Relaxed point defects in InGa5S6 (Cm)

Each is one defect in a periodic cell, named by the atoms that it adds and removes. Nearby atoms may have rearranged, and its site needn't be the most stable one. Unless it was free, the lattice is the bulk crystal's, which may come from another functional.

One In vacancy (Ga20In3S24, charge -1), relaxed in r2SCAN+rVV10:
47
Lattice="-5.2396 -5.4427 7.8353 -5.2396 5.4427 7.8353 -7.3306 -5.4427 -7.8336" pbc="T T T"
S -8.353 -3.597 -2.352
S -5.204 -1.837 -2.32
Ga -9.42 -5.437 -1.408
Ga -6.3 -3.607 -1.204
Ga -3.136 -1.854 -1.181
Ga -9.394 -1.811 -1.214
Ga -12.58 -0.014 0.033
Ga -12.607 -7.223 1.201
In -9.438 -5.442 1.181
Ga -12.613 -3.666 1.22
Ga -9.414 -1.787 1.21
Ga -3.125 -1.847 1.241
In -6.291 0.005 1.228
Ga -6.302 -3.602 1.272
S -11.636 -9.241 1.802
S -11.637 -1.658 1.833
S -1.882 -0.002 1.853
S -8.353 -7.377 2.365
S -11.631 -5.448 2.388
S -8.358 -3.508 2.372
S -5.146 -1.907 2.395
S -8.52 0.006 2.386
S -4.193 0.007 5.438
S -13.638 -5.442 5.491
S -10.441 -3.609 5.513
S -13.585 -1.832 5.482
S -7.316 -1.824 5.485
S -7.317 1.828 5.496
S -10.524 0.002 5.557
S -4.271 -3.768 5.938
S -7.105 -5.445 6.039
S -4.28 3.779 5.973
Ga -11.529 -5.441 6.467
Ga -8.372 0.001 6.476
Ga -14.638 -3.617 6.602
Ga -8.371 -3.584 6.646
Ga -11.531 -1.831 6.63
Ga -5.235 -1.774 6.597
Ga -5.243 1.771 6.617
Ga -14.649 -3.653 9.029
Ga -8.355 -3.591 9.072
Ga -11.534 -1.836 9.105
In -8.386 -0.004 9.071
S -10.376 -3.529 10.229
S -7.26 -1.914 10.247
S -10.641 0.003 10.204
S -7.274 1.915 10.249

One In vacancy (Ga20In3S24, charge -3), relaxed in r2SCAN+rVV10:
47
Lattice="-5.2396 -5.4427 7.8353 -5.2396 5.4427 7.8353 -7.3306 -5.4427 -7.8336" pbc="T T T"
S -8.338 -3.621 -2.309
S -5.237 -1.852 -2.311
Ga -9.447 -5.445 -1.39
Ga -6.289 -3.628 -1.209
Ga -9.469 -1.843 -1.196
Ga -3.142 -1.772 -1.192
In -9.458 -5.438 1.201
Ga -6.28 -3.626 1.247
Ga -3.101 -1.754 1.25
In -6.304 0.004 1.201
Ga -12.534 -7.28 1.253
Ga -12.525 -3.592 1.255
Ga -9.492 -1.812 1.25
S -11.526 -9.058 2.18
S -11.511 -1.839 2.215
S -2.088 0.01 2.193
S -8.316 -7.353 2.348
S -8.306 -3.527 2.345
S -5.172 -1.918 2.345
S -11.646 -5.439 2.394
S -8.517 0.003 2.35
S -13.68 -5.446 5.544
S -10.486 -3.593 5.53
S -13.582 -1.822 5.516
S -7.298 -1.846 5.543
S -10.495 -0.003 5.548
S -4.222 -0.006 5.484
S -7.387 -5.438 5.638
S -7.297 1.848 5.551
S -4.159 3.578 5.613
S -4.174 -3.603 5.651
Ga -11.554 -5.447 6.458
Ga -8.347 0 6.472
Ga -8.386 -3.659 6.641
Ga -14.702 -3.598 6.637
Ga -11.537 -1.814 6.628
Ga -5.185 -1.821 6.639
Ga -5.177 1.821 6.635
In -8.35 0.003 9.043
Ga -8.345 -3.672 9.086
Ga -14.73 -3.624 9.082
Ga -11.527 -1.81 9.085
S -10.416 -3.515 10.183
S -7.263 -1.921 10.189
S -10.594 0.003 10.188
S -7.261 1.932 10.181
Ga -10.466 -0.016 15.44

One In vacancy (Ga20In3S24, charge -2, atomic moments summing to 0.7 μB), loosely relaxed in r2SCAN+rVV10:
47
Lattice="-5.2396 -5.4427 7.8353 -5.2396 5.4427 7.8353 -7.3306 -5.4427 -7.8336" pbc="T T T"
Ga -7.328 -5.442 -7.772
S -8.339 -3.617 -2.347
S -5.236 -1.851 -2.325
Ga -9.431 -5.441 -1.411
Ga -6.299 -3.623 -1.207
Ga -9.431 -1.838 -1.225
Ga -3.152 -1.815 -1.202
Ga -12.566 -7.231 1.225
In -9.448 -5.439 1.188
Ga -12.569 -3.65 1.231
Ga -9.441 -1.804 1.212
Ga -3.123 -1.822 1.233
In -6.294 0.006 1.217
Ga -6.291 -3.612 1.265
S -11.575 -9.137 1.984
S -11.579 -1.746 1.992
S -1.974 0.001 1.979
S -8.332 -7.362 2.362
S -11.631 -5.442 2.409
S -8.334 -3.516 2.364
S -5.157 -1.911 2.378
S -8.519 0.003 2.363
S -4.2 0 5.443
S -13.658 -5.445 5.513
S -10.474 -3.597 5.51
S -13.575 -1.824 5.492
S -7.313 -1.837 5.51
S -7.313 1.834 5.519
S -10.505 -0.001 5.552
S -4.23 -3.684 5.821
S -4.231 3.683 5.815
S -7.228 -5.444 5.872
Ga -11.543 -5.444 6.457
Ga -8.357 -0.003 6.474
Ga -14.666 -3.604 6.609
Ga -8.391 -3.626 6.633
Ga -11.532 -1.819 6.63
Ga -5.212 -1.785 6.611
Ga -5.209 1.787 6.616
Ga -14.675 -3.634 9.046
Ga -8.365 -3.618 9.069
Ga -11.528 -1.823 9.101
In -8.372 0 9.059
S -10.397 -3.523 10.22
S -7.261 -1.916 10.215
S -10.619 0.004 10.202
S -7.265 1.918 10.217

One Ga vacancy (Ga19In4S24, charge -1), relaxed in r2SCAN+rVV10:
47
Lattice="-5.2396 -5.4427 7.8353 -5.2396 5.4427 7.8353 -7.3306 -5.4427 -7.8336" pbc="T T T"
In -7.347 -5.442 -6.584
S -8.368 -3.602 -2.287
S -5.216 -1.834 -2.29
Ga -9.437 -5.443 -1.329
Ga -6.308 -3.588 -1.15
Ga -9.435 -1.831 -1.15
Ga -3.147 -1.762 -1.157
Ga -12.534 -7.248 1.271
In -9.425 -5.44 1.269
Ga -12.537 -3.633 1.283
Ga -6.285 -3.585 1.282
Ga -9.438 -1.825 1.325
Ga -3.167 -1.763 1.283
In -6.286 -0.002 1.276
S -11.484 -8.963 2.437
S -8.299 -7.359 2.441
S -11.647 -5.442 2.435
S -8.297 -3.524 2.444
S -11.479 -1.917 2.44
S -8.531 0.005 2.42
S -5.173 -1.913 2.454
S -2.206 0.007 2.466
S -7.342 -5.455 5.499
S -4.159 -3.619 5.54
S -13.612 -1.846 5.546
S -4.161 3.61 5.548
S -13.66 -5.449 5.607
S -10.455 -3.616 5.556
S -4.229 -0.005 5.562
S -7.391 -1.726 5.954
S -10.358 -0.004 5.972
S -7.389 1.716 5.966
Ga -11.51 -5.447 6.522
Ga -8.377 -3.688 6.674
Ga -14.676 -3.617 6.679
Ga -11.552 -1.855 6.685
Ga -5.202 -1.842 6.676
Ga -5.195 1.832 6.686
In -8.391 0.004 7.887
Ga -8.413 -3.672 9.115
Ga -11.527 -1.852 9.115
Ga -14.683 -3.612 9.155
S -7.401 -1.713 9.785
S -10.343 0 9.803
S -7.4 1.721 9.798
S -10.418 -3.525 10.286
Ga -10.482 0 14.329

One Ga vacancy (Ga19In4S24, charge -3), relaxed in r2SCAN+rVV10:
47
Lattice="-5.2396 -5.4427 7.8353 -5.2396 5.4427 7.8353 -7.3306 -5.4427 -7.8336" pbc="T T T"
In -7.358 -5.441 -6.58
S -8.4 -3.579 -2.235
S -5.204 -1.85 -2.228
Ga -9.454 -5.446 -1.327
Ga -6.278 -3.693 -1.167
Ga -3.075 -1.843 -1.168
Ga -9.435 -1.799 -1.143
In -9.442 -5.444 1.249
Ga -12.619 -7.26 1.271
Ga -6.261 -3.687 1.294
Ga -12.621 -3.624 1.279
Ga -9.439 -1.801 1.307
Ga -3.099 -1.836 1.285
In -6.261 0.001 1.274
S -11.46 -8.963 2.396
S -8.317 -7.37 2.391
S -11.663 -5.442 2.388
S -8.328 -3.513 2.392
S -11.467 -1.919 2.403
S -5.159 -1.938 2.385
S -8.503 0.002 2.423
S -2.225 0.003 2.436
S -7.366 -5.452 5.549
S -13.624 -5.448 5.601
S -10.442 -3.599 5.613
S -4.137 -3.632 5.581
S -13.634 -1.867 5.591
S -7.28 -1.89 5.609
S -10.631 0.003 5.553
S -4.245 -0.002 5.585
S -7.289 1.874 5.632
S -4.143 3.625 5.578
Ga -11.485 -5.446 6.54
Ga -14.667 -3.644 6.688
Ga -8.308 -3.604 6.662
Ga -5.29 -1.843 6.654
Ga -11.514 -1.744 6.666
Ga -5.291 1.842 6.662
In -8.416 -0.01 8.025
Ga -14.67 -3.636 9.139
Ga -8.333 -3.601 9.12
Ga -11.491 -1.747 9.124
S -7.291 -1.875 10.141
S -7.302 1.869 10.131
S -10.394 -3.5 10.215
S -10.567 0.006 10.205
Ga -10.496 -0.002 14.334

One Ga vacancy (Ga19In4S24, charge -2, atomic moments summing to 0.7 μB), relaxed in r2SCAN+rVV10:
47
Lattice="-5.2396 -5.4427 7.8353 -5.2396 5.4427 7.8353 -7.3306 -5.4427 -7.8336" pbc="T T T"
In -7.357 -5.441 -6.578
S -8.388 -3.591 -2.274
S -5.212 -1.835 -2.268
Ga -9.447 -5.443 -1.328
Ga -6.304 -3.626 -1.161
Ga -3.115 -1.783 -1.161
Ga -9.435 -1.816 -1.149
Ga -12.577 -7.26 1.276
In -9.434 -5.441 1.266
Ga -12.574 -3.623 1.28
Ga -6.286 -3.627 1.283
Ga -9.437 -1.814 1.32
Ga -3.135 -1.788 1.291
In -6.273 -0.001 1.276
S -11.468 -8.967 2.422
S -8.314 -7.365 2.428
S -11.658 -5.442 2.412
S -8.314 -3.518 2.432
S -11.47 -1.914 2.427
S -5.17 -1.926 2.425
S -8.515 0.002 2.425
S -2.214 0.005 2.467
S -7.347 -5.45 5.506
S -13.644 -5.448 5.601
S -10.454 -3.613 5.57
S -4.145 -3.628 5.552
S -13.628 -1.853 5.555
S -4.238 -0.007 5.576
S -4.149 3.621 5.554
S -7.344 -1.813 5.796
S -10.456 -0.002 5.824
S -7.346 1.8 5.817
Ga -11.5 -5.446 6.527
Ga -8.352 -3.662 6.669
Ga -14.671 -3.627 6.68
Ga -5.242 -1.852 6.667
Ga -11.547 -1.816 6.672
Ga -5.234 1.844 6.671
In -8.367 0.001 7.939
Ga -8.377 -3.647 9.123
Ga -11.528 -1.812 9.113
Ga -14.674 -3.627 9.15
S -10.429 0.001 9.947
S -7.354 -1.797 9.965
S -7.353 1.798 9.96
S -10.413 -3.513 10.254
Ga -10.487 -0.001 14.327

One S vacancy (Ga20In4S23, charge -2), loosely relaxed in r2SCAN+rVV10:
47
Lattice="-5.2396 -5.4427 7.8353 -5.2396 5.4427 7.8353 -7.3306 -5.4427 -7.8336" pbc="T T T"
In -7.358 -5.445 -6.573
S -5.175 -1.875 -2.355
S -8.353 -3.601 -2.257
Ga -9.368 -5.442 -1.268
Ga -6.254 -3.61 -1.217
Ga -3.145 -1.816 -1.23
Ga -9.332 -1.715 -1.134
Ga -6.334 -3.591 1.246
Ga -3.174 -1.801 1.22
Ga -12.584 -7.244 1.277
In -9.37 -5.462 1.327
Ga -12.525 -3.601 1.293
Ga -9.381 -1.217 1.286
In -6.654 -0.08 1.423
S -8.363 -3.329 2.292
S -11.524 -8.938 2.388
S -11.648 -5.442 2.386
S -5.135 -1.974 2.353
S -11.446 -1.895 2.384
S -2.285 0.005 2.358
S -13.548 -5.426 5.496
S -7.36 -5.444 5.512
S -10.408 -3.566 5.469
S -4.154 -3.617 5.548
S -13.582 -1.809 5.528
S -10.473 0.002 5.526
S -7.272 -1.817 5.554
S -4.177 -0.002 5.601
S -7.259 1.825 5.559
S -4.128 3.618 5.572
Ga -8.363 0.008 6.521
Ga -11.392 -5.434 6.63
Ga -8.387 -3.622 6.6
Ga -11.498 -1.835 6.599
Ga -14.594 -3.667 6.66
Ga -5.2 -1.832 6.659
Ga -5.184 1.835 6.672
Ga -14.779 -4.118 9.084
Ga -8.439 -3.646 9.055
Ga -11.581 -1.902 9.062
In -8.453 0.011 9.104
S -13.61 -2.172 10.123
S -10.428 -3.551 10.168
S -7.311 -1.928 10.184
S -10.733 -0.033 10.175
S -7.262 1.936 10.179
Ga -10.472 0.001 14.346

One S vacancy (Ga20In4S23, charge -4), loosely relaxed in r2SCAN+rVV10:
47
Lattice="-5.2396 -5.4427 7.8353 -5.2396 5.4427 7.8353 -7.3306 -5.4427 -7.8336" pbc="T T T"
In -7.311 -5.481 -6.508
Ga -8.792 -4.291 -2.393
S -5.235 -1.871 -2.257
Ga -6.619 -3.662 -1.228
Ga -9.344 -2.143 -1.124
Ga -3.256 -1.893 -1.107
In -9.224 -5.126 0.398
Ga -6.214 -3.586 1.249
Ga -12.546 -7.257 1.269
Ga -12.565 -3.626 1.296
Ga -3.204 -1.848 1.346
Ga -9.446 -1.707 1.318
In -6.321 -0.04 1.302
S -8.405 -7.179 2.14
S -11.438 -5.441 2.12
S -8.291 -3.469 2.337
S -11.442 -8.956 2.419
S -11.497 -1.951 2.523
S -5.16 -1.881 2.548
S -2.248 -0.026 2.451
S -8.486 0.104 2.542
S -13.672 -5.586 5.589
S -10.439 -3.707 5.632
S -4.178 -3.669 5.636
S -13.548 -2.035 5.583
S -7.356 -1.943 5.597
S -10.484 -0.08 5.603
S -7.393 1.817 5.619
S -4.235 3.593 5.638
S -7.401 -5.498 5.674
S -4.336 -0.035 5.7
Ga -11.575 -5.533 6.53
Ga -8.42 -0.076 6.527
Ga -11.56 -1.87 6.634
Ga -14.601 -3.724 6.659
Ga -8.404 -3.691 6.728
Ga -5.272 -1.837 6.669
Ga -5.279 1.783 6.679
Ga -14.631 -3.611 9.112
Ga -11.539 -1.794 9.088
In -8.432 -0.02 9.11
Ga -8.392 -3.64 9.187
S -10.442 -3.512 10.256
S -7.238 -1.935 10.278
S -10.624 -0.032 10.303
S -7.283 1.883 10.269
Ga -10.493 -0.057 14.417

One S vacancy (Ga20In4S23, charge -3, atomic moments summing to 0.5 μB), loosely relaxed in r2SCAN+rVV10:
47
Lattice="-5.2396 -5.4427 7.8353 -5.2396 5.4427 7.8353 -7.3306 -5.4427 -7.8336" pbc="T T T"
In -7.321 -5.459 -6.528
S -5.24 -1.921 -2.239
Ga -8.802 -4.26 -1.864
Ga -6.436 -3.799 -1.244
Ga -9.531 -2.01 -1.161
Ga -3.223 -1.874 -1.113
In -9.294 -5.233 0.647
Ga -6.214 -3.621 1.236
Ga -12.546 -7.255 1.253
Ga -12.566 -3.62 1.27
Ga -9.443 -1.729 1.296
In -6.311 -0.042 1.286
Ga -3.164 -1.823 1.351
S -8.384 -7.224 2.177
S -11.488 -5.435 2.183
S -8.277 -3.458 2.334
S -11.441 -8.949 2.406
S -11.482 -1.94 2.472
S -5.155 -1.912 2.492
S -2.228 -0.001 2.465
S -8.503 0.084 2.483
S -13.69 -5.593 5.569
S -7.425 -5.482 5.635
S -10.457 -3.735 5.61
S -4.181 -3.644 5.604
S -13.561 -1.977 5.566
S -7.331 -1.929 5.593
S -10.44 -0.136 5.568
S -4.302 0.003 5.634
S -7.392 1.818 5.604
S -4.303 3.639 5.589
Ga -11.588 -5.563 6.524
Ga -8.384 -0.077 6.532
Ga -14.614 -3.69 6.622
Ga -11.567 -1.906 6.617
Ga -5.23 -1.795 6.644
Ga -5.278 1.782 6.648
Ga -8.413 -3.678 6.708
Ga -14.653 -3.615 9.079
Ga -11.525 -1.812 9.073
In -8.411 -0.019 9.115
Ga -8.389 -3.64 9.171
S -10.438 -3.522 10.246
S -7.235 -1.94 10.263
S -10.62 -0.039 10.28
S -7.266 1.894 10.26
Ga -10.532 -0.001 14.4

One interstitial In atom (Ga20In5S24, charge +1), relaxed in r2SCAN+rVV10:
49
Lattice="-5.2396 -5.4427 7.8353 -5.2396 5.4427 7.8353 -7.3306 -5.4427 -7.8336" pbc="T T T"
In -7.273 -5.49 -6.495
S -8.288 -3.6 -2.349
S -5.21 -1.887 -2.08
Ga -9.433 -5.482 -1.664
Ga -9.41 -1.84 -1.247
Ga -6.281 -3.763 -1.131
Ga -3.096 -1.893 -1.027
In -9.38 -5.508 0.86
Ga -12.59 -7.349 1.188
Ga -12.585 -3.602 1.188
Ga -9.444 -1.81 1.202
Ga -6.2 -3.703 1.301
Ga -3.112 -1.858 1.406
In -6.297 -0.036 1.409
S -11.608 -5.477 2.118
S -8.33 -7.388 2.249
S -8.324 -3.594 2.197
S -11.41 -8.946 2.38
S -11.409 -2.019 2.406
S -8.573 -0.043 2.422
S -5.161 -1.989 2.467
S -2.179 -0.027 2.475
In -9.483 -5.414 4.013
S -13.585 -5.479 5.536
S -4.135 -3.657 5.525
S -13.516 -1.91 5.464
S -7.355 -1.897 5.547
S -10.492 -0.032 5.517
S -4.305 -0.032 5.455
S -4.146 3.596 5.495
S -7.349 1.831 5.553
S -7.288 -5.469 5.793
S -10.479 -3.592 5.825
Ga -8.387 -0.032 6.514
Ga -14.625 -3.657 6.591
Ga -5.25 -1.876 6.578
Ga -5.242 1.822 6.575
Ga -11.582 -5.487 6.697
Ga -11.551 -1.7 6.734
Ga -8.333 -3.603 6.822
Ga -14.666 -3.707 9.043
In -8.366 -0.033 9.108
Ga -11.459 -1.767 9.163
Ga -8.348 -3.634 9.25
S -10.41 -3.507 10.286
S -7.201 -1.921 10.275
S -7.205 1.865 10.266
S -10.565 -0.012 10.351
Ga -10.332 -0.034 14.436

One interstitial In atom (Ga20In5S24, charge +3), relaxed in r2SCAN+rVV10:
49
Lattice="-5.2396 -5.4427 7.8353 -5.2396 5.4427 7.8353 -7.3306 -5.4427 -7.8336" pbc="T T T"
In -7.333 -5.411 -6.354
S -8.354 -3.591 -2.318
S -5.153 -1.843 -2.291
Ga -9.445 -5.432 -1.392
Ga -6.273 -3.622 -1.24
Ga -9.317 -1.81 -1.165
Ga -3.227 -1.81 -0.992
In -9.489 -5.365 1.198
Ga -6.331 -3.575 1.237
In -6.339 -0.09 1.181
Ga -12.524 -7.242 1.3
Ga -9.443 -1.809 1.326
Ga -3.182 -1.811 1.439
Ga -12.567 -3.648 1.467
S -8.204 -7.356 2.183
S -8.311 -3.528 2.399
S -8.503 0.012 2.41
S -11.389 -8.895 2.463
S -11.62 -5.474 2.493
S -11.428 -1.928 2.493
S -5.239 -1.942 2.463
S -2.29 0.043 2.491
S -10.421 -3.655 5.414
S -13.687 -1.837 5.424
S -10.501 0.061 5.391
S -13.661 -5.45 5.507
S -7.294 -1.853 5.505
S -4.211 -3.629 5.571
S -4.276 0.043 5.56
S -7.301 -5.523 5.699
S -7.273 1.895 5.719
S -4.253 3.619 5.72
Ga -11.545 -1.808 6.286
Ga -11.52 -5.446 6.427
Ga -8.446 -0.075 6.422
Ga -14.673 -3.628 6.596
Ga -8.427 -3.563 6.594
Ga -5.23 -1.803 6.669
Ga -5.189 1.747 6.863
Ga -11.517 -1.792 8.68
In -8.286 0.014 9.016
Ga -14.699 -3.702 9.068
Ga -8.291 -3.628 9.081
S -10.462 -3.448 10.001
S -10.629 -0.079 10.036
S -7.258 -1.918 10.205
S -7.307 1.894 10.316
In -11.512 -1.84 11.813
Ga -10.43 0.087 14.589

One interstitial In atom (Ga20In5S24, charge -1), loosely relaxed in r2SCAN+rVV10:
49
Lattice="-5.2396 -5.4427 7.8353 -5.2396 5.4427 7.8353 -7.3306 -5.4427 -7.8336" pbc="T T T"
In -7.391 -5.484 -6.611
S -5.225 -1.819 -2.413
S -8.321 -3.603 -2.306
Ga -9.208 -5.552 -1.346
Ga -9.375 -1.738 -1.308
Ga -6.267 -3.578 -1.241
Ga -3.31 -1.622 -1.101
Ga -11.416 -3.634 -0.599
In -6.436 -0.049 0.905
Ga -9.607 -1.944 1.11
In -9.552 -5.302 1.178
Ga -6.336 -3.593 1.226
Ga -12.591 -7.208 1.342
Ga -3.283 -1.668 1.334
Ga -12.758 -3.629 1.376
S -8.595 0.003 2.177
S -11.476 -8.98 2.315
S -8.382 -7.376 2.315
S -8.345 -3.454 2.346
S -11.502 -1.884 2.449
S -5.345 -1.821 2.357
S -11.684 -5.45 2.515
S -2.266 0.078 2.46
In -6.383 0.688 4.128
S -13.696 -5.339 5.291
S -13.538 -1.936 5.328
S -7.386 -5.451 5.489
S -10.373 -3.546 5.506
S -10.508 0.05 5.485
S -4.171 3.557 5.543
S -4.264 -3.607 5.564
S -7.304 -1.73 5.606
S -4.073 -0.065 5.673
Ga -11.586 -5.399 6.2
S -7.412 1.931 6.208
Ga -14.676 -3.607 6.51
Ga -11.556 -1.772 6.509
Ga -8.296 -3.624 6.595
Ga -5.22 -1.788 6.725
Ga -8.525 0.001 6.676
Ga -11.687 -1.679 8.942
Ga -14.718 -3.588 8.974
Ga -8.28 -3.6 9.026
In -8.527 -0.036 9.214
S -10.453 -3.47 9.801
S -7.294 -1.931 10.282
S -10.793 0.017 10.251
S -7.495 1.991 10.272
Ga -10.507 -0.082 14.312

One interstitial In atom (Ga20In5S24, charge -3), loosely relaxed in r2SCAN+rVV10:
49
Lattice="-5.2396 -5.4427 7.8353 -5.2396 5.4427 7.8353 -7.3306 -5.4427 -7.8336" pbc="T T T"
In -7.411 -5.503 -6.587
S -5.429 -1.774 -2.528
S -8.385 -3.637 -2.303
Ga -9.23 -5.623 -1.368
Ga -6.3 -3.506 -1.271
Ga -9.51 -1.847 -1.266
Ga -3.594 -1.316 -0.953
Ga -11.493 -3.727 -0.586
In -5.723 -0.046 0.712
In -9.552 -5.242 1.137
Ga -6.271 -3.51 1.215
Ga -9.511 -1.796 1.173
Ga -12.527 -7.232 1.359
Ga -2.985 -1.858 1.382
Ga -12.774 -3.703 1.452
S -8.351 0.023 2.061
S -11.4 -9.025 2.29
S -8.359 -7.352 2.273
S -8.314 -3.424 2.314
S -11.475 -1.903 2.43
S -5.177 -1.883 2.411
S -11.619 -5.486 2.548
S -2.226 0.107 2.535
In -6.454 0.708 4.111
S -13.941 -5.444 5.286
S -13.545 -1.998 5.325
S -7.422 -5.411 5.467
S -10.398 -3.53 5.463
S -10.567 0.058 5.516
S -4.336 -3.624 5.608
S -4.303 3.479 5.585
S -7.345 -1.653 5.659
S -4.091 -0.118 5.652
S -7.747 2.11 5.956
Ga -11.81 -5.385 6.171
Ga -14.738 -3.652 6.512
Ga -11.555 -1.8 6.5
Ga -8.37 -3.642 6.602
Ga -5.263 -1.787 6.741
Ga -8.539 0.152 6.663
Ga -11.652 -1.684 8.925
Ga -14.62 -3.623 8.96
Ga -8.245 -3.63 9.027
In -8.457 -0.009 9.218
S -10.376 -3.373 9.876
S -10.772 0.043 10.192
S -7.234 -1.933 10.263
S -7.384 1.805 10.548
Ga -10.609 -0.117 14.337

One interstitial In atom (Ga20In5S24, charge +2, atomic moments summing to 0.7 μB), relaxed in r2SCAN+rVV10:
49
Lattice="-5.2396 -5.4427 7.8353 -5.2396 5.4427 7.8353 -7.3306 -5.4427 -7.8336" pbc="T T T"
In -7.336 -5.42 -6.387
S -8.354 -3.583 -2.327
S -5.156 -1.842 -2.312
Ga -9.45 -5.422 -1.406
Ga -6.278 -3.612 -1.249
Ga -9.314 -1.815 -1.129
Ga -3.221 -1.808 -1.017
In -9.488 -5.361 1.174
Ga -6.321 -3.575 1.216
In -6.33 -0.087 1.16
Ga -12.545 -7.241 1.306
Ga -9.407 -1.82 1.342
Ga -12.565 -3.641 1.444
Ga -3.176 -1.807 1.412
S -8.255 -7.358 2.137
S -11.397 -8.907 2.439
S -8.294 -3.548 2.409
S -5.231 -1.937 2.441
S -8.492 0.022 2.405
S -11.62 -5.467 2.475
S -11.42 -1.927 2.48
S -2.283 0.041 2.476
S -10.41 -3.642 5.442
S -13.687 -1.839 5.435
S -10.495 0.049 5.427
S -13.659 -5.463 5.511
S -7.294 -1.847 5.504
S -4.218 -3.625 5.568
S -4.282 0.04 5.556
S -7.345 -5.465 5.73
S -7.302 1.852 5.742
S -4.182 3.616 5.758
Ga -11.546 -1.813 6.321
Ga -11.516 -5.446 6.416
Ga -8.437 -0.095 6.473
Ga -14.68 -3.642 6.586
Ga -8.41 -3.535 6.644
Ga -5.241 -1.802 6.667
Ga -5.2 1.761 6.843
Ga -11.519 -1.803 8.711
Ga -14.702 -3.703 9.044
In -8.295 -0.013 9.042
Ga -8.296 -3.597 9.098
S -10.456 -3.48 9.988
S -10.628 -0.056 10.011
S -7.249 -1.916 10.265
S -7.304 1.899 10.3
In -11.534 -1.832 11.833
Ga -10.444 0.071 14.559

One interstitial In atom (Ga20In5S24, charge -2, atomic moments summing to 0.5 μB), relaxed in r2SCAN+rVV10:
49
Lattice="-5.2396 -5.4427 7.8353 -5.2396 5.4427 7.8353 -7.3306 -5.4427 -7.8336" pbc="T T T"
In -7.389 -5.481 -6.615
S -5.296 -1.783 -2.432
S -8.333 -3.618 -2.327
Ga -9.205 -5.592 -1.381
Ga -9.433 -1.801 -1.313
Ga -6.28 -3.546 -1.248
Ga -3.432 -1.522 -1.02
Ga -11.449 -3.689 -0.623
In -6.111 0.009 0.853
In -9.564 -5.252 1.135
Ga -9.541 -1.855 1.118
Ga -6.308 -3.553 1.226
Ga -12.564 -7.219 1.345
Ga -12.753 -3.649 1.387
Ga -3.235 -1.728 1.388
S -8.45 0.03 2.086
S -11.428 -8.998 2.294
S -8.384 -7.343 2.282
S -8.338 -3.431 2.321
S -11.467 -1.878 2.415
S -5.301 -1.857 2.431
S -11.663 -5.457 2.519
S -2.244 0.069 2.479
In -6.459 0.632 4.136
S -13.808 -5.39 5.273
S -13.52 -1.97 5.308
S -7.407 -5.467 5.497
S -10.379 -3.531 5.461
S -10.525 0.057 5.514
S -4.225 3.521 5.545
S -4.297 -3.614 5.566
S -4.083 -0.103 5.647
S -7.343 -1.728 5.666
S -7.541 1.992 6.123
Ga -11.673 -5.353 6.176
Ga -14.695 -3.624 6.486
Ga -11.548 -1.79 6.513
Ga -8.363 -3.691 6.628
Ga -5.241 -1.801 6.729
Ga -8.532 0.049 6.702
Ga -14.663 -3.581 8.943
Ga -11.663 -1.677 8.949
Ga -8.3 -3.627 9.045
In -8.5 -0.033 9.25
S -10.423 -3.386 9.92
S -10.793 0.044 10.24
S -7.26 -1.944 10.281
S -7.442 1.934 10.366
Ga -10.538 -0.096 14.306

One interstitial Ga atom (Ga21In4S24, charge +3), relaxed in r2SCAN+rVV10:
49
Lattice="-5.2396 -5.4427 7.8353 -5.2396 5.4427 7.8353 -7.3306 -5.4427 -7.8336" pbc="T T T"
In -7.352 -5.442 -6.483
S -8.36 -3.592 -2.392
S -5.188 -1.815 -2.37
Ga -9.474 -5.449 -1.571
Ga -6.275 -3.628 -1.362
Ga -9.392 -1.853 -1.227
Ga -3.235 -1.963 -1.123
In -9.595 -5.449 0.98
Ga -6.229 -3.557 1.081
In -6.277 -0.001 1.227
Ga -12.574 -7.253 1.279
Ga -12.571 -3.63 1.277
Ga -3.172 -1.84 1.33
Ga -9.509 -1.738 1.258
S -8.272 -7.243 2.296
S -8.268 -3.65 2.287
S -11.454 -8.93 2.438
S -11.637 -5.441 2.391
S -11.449 -1.954 2.432
S -5.221 -1.96 2.392
S -8.515 0 2.395
S -2.271 -0.001 2.398
Ga -7.392 -5.441 3.51
S -13.599 -1.865 5.442
S -10.501 -0.01 5.435
S -10.421 -3.635 5.471
S -4.159 -3.606 5.549
S -7.318 -1.861 5.517
S -4.309 -0.005 5.455
S -7.319 1.848 5.517
S -13.645 -5.448 5.578
S -4.152 3.6 5.554
S -7.331 -5.452 5.767
Ga -8.402 -0.005 6.397
Ga -11.498 -5.444 6.485
Ga -11.518 -1.825 6.481
Ga -14.638 -3.597 6.603
Ga -5.242 -1.809 6.64
Ga -5.242 1.806 6.638
Ga -8.465 -3.492 6.715
Ga -11.473 -1.885 8.923
In -8.217 0.003 9.005
Ga -14.757 -3.71 9.094
Ga -8.406 -3.601 9.17
S -10.647 0.004 10.101
S -10.457 -3.483 10.227
S -7.261 -1.913 10.255
S -7.259 1.918 10.252
Ga -10.291 -0.002 14.445
